Relaxed point defects in WC (P-6m2)

Each is one defect in a periodic cell, named by the atoms that it adds and removes. Nearby atoms may have rearranged, and its site needn't be the most stable one. Unless it was free, the lattice is the bulk crystal's, which may come from another functional.

One W vacancy (C32W31), relaxed in r2SCAN:
63
Lattice="-7.2811 2.5223 -5.6716 1.4562 7.5668 -5.6716 7.2811 -2.5223 -5.6716" pbc="T T T"
C 4.366 4.21 -12.756
C 0.017 6.736 -12.775
C 2.904 6.734 -12.775
C 1.462 4.203 -12.743
W -1.419 2.514 -11.343
W 1.42 2.513 -11.343
W -2.91 5.046 -11.343
W 0.007 5.049 -11.343
W 2.909 5.049 -11.343
W 5.848 5.014 -11.343
W -4.357 7.603 -11.343
W -1.449 7.571 -11.343
C 2.903 1.676 -9.938
C -0.001 1.779 -9.876
C -1.46 4.205 -9.931
C 1.462 4.203 -9.943
C 4.366 4.21 -9.931
C 7.193 4.153 -9.877
C -2.913 6.722 -9.931
C 0.017 6.736 -9.911
C 2.904 6.734 -9.912
C -4.285 9.198 -9.876
W 0.002 0.001 -8.601
W 2.913 -0.005 -8.509
W 5.831 0.007 -8.508
W -1.45 2.529 -8.507
W 1.452 2.526 -8.509
W 4.365 2.52 -8.505
W 7.275 2.53 -8.509
W -2.916 5.043 -8.509
W 2.921 5.047 -8.508
W 5.828 5.035 -8.509
W -0.007 5.052 -8.506
W -4.36 7.569 -8.507
W -1.453 7.557 -8.506
C 4.377 -0.847 -7.074
C 7.28 -0.743 -7.139
C -2.91 1.687 -7.071
C 0.003 1.67 -7.103
C 2.914 1.683 -7.08
C 5.821 1.683 -7.084
C -4.378 4.198 -7.077
C -1.452 4.199 -7.084
C 1.455 4.214 -7.074
C 4.368 4.2 -7.084
C -0.088 6.675 -7.137
C 2.996 6.676 -7.139
W 0.001 0.001 -5.672
W 2.913 0.001 -5.672
W -4.395 2.496 -5.672
W -1.454 2.517 -5.672
W 1.457 2.523 -5.672
W -2.913 5.044 -5.672
W -0.015 5.08 -5.672
C 4.377 -0.847 -4.269
C -2.91 1.687 -4.272
C 2.914 1.683 -4.263
C -1.452 4.199 -4.259
C 1.455 4.214 -4.269
C 0.003 1.67 -4.24
W 2.913 -0.005 -2.834
W 1.452 2.526 -2.834
W 0.002 0.001 -2.742
